Relaxed crystal structures

NbRhSn (P63/mmc), no spin, relaxed in r2SCAN:
{"group": "P6_3/mmc", "cell": {"a": 4.624, "c": 5.583}, "sites": [["Nb", "2a", 0, 0, 0], ["Rh", "2c", "1/3", "2/3", 0.25], ["Sn", "2d", "1/3", "2/3", 0.75]]}

ThRhSb (Pnma), relaxed in r2SCAN:
{"group": "Pnma", "cell": {"a": 8.125, "b": 4.731, "c": 7.514}, "sites": [["Th", "4c", -0.0061, 0.25, 0.2131], ["Rh", "4c", 0.2711, 0.25, 0.5479], ["Sb", "4c", 0.2971, 0.25, 0.9049]]}

MgRhSb (Pnma), relaxed in r2SCAN:
{"group": "Pnma", "cell": {"a": 7.043, "b": 4.532, "c": 7.278}, "sites": [["Mg", "4c", -0.0238, 0.25, 0.2064], ["Rh", "4c", 0.1395, 0.25, 0.5492], ["Sb", "4c", 0.2731, 0.25, 0.8893]]}

MgRhAs (Pnma), relaxed in r2SCAN:
{"group": "Pnma", "cell": {"a": 6.54, "b": 4.077, "c": 7.314}, "sites": [["Mg", "4c", 0.0167, 0.25, 0.1798], ["Rh", "4c", 0.1518, 0.25, 0.5577], ["As", "4c", 0.2792, 0.25, 0.8772]]}

ZrRhP (Pnma), relaxed in PBEsol:
{"group": "Pnma", "cell": {"a": 6.454, "b": 3.775, "c": 7.363}, "sites": [["Zr", "4c", 0.0266, 0.25, 0.1798], ["Rh", "4c", 0.1431, 0.25, 0.562], ["P", "4c", 0.2618, 0.25, 0.8775]]}

MgRhSn (Pnma), relaxed in PBEsol:
{"group": "Pnma", "cell": {"a": 8.779, "b": 4.406, "c": 6.196}, "sites": [["Mg", "4c", -0.1159, 0.25, 0.2143], ["Rh", "4c", 0.1138, 0.25, 0.521], ["Sn", "4c", 0.3453, 0.25, 0.7859]]}

RhAlSi (Pnma), relaxed in r2SCAN:
{"group": "Pnma", "cell": {"a": 5.894, "b": 4.107, "c": 7.145}, "sites": [["Al", "4c", 0.0786, 0.25, 0.126], ["Rh", "4c", 0.1749, 0.25, 0.4932], ["Si", "4c", 0.3132, 0.25, 0.8207]]}
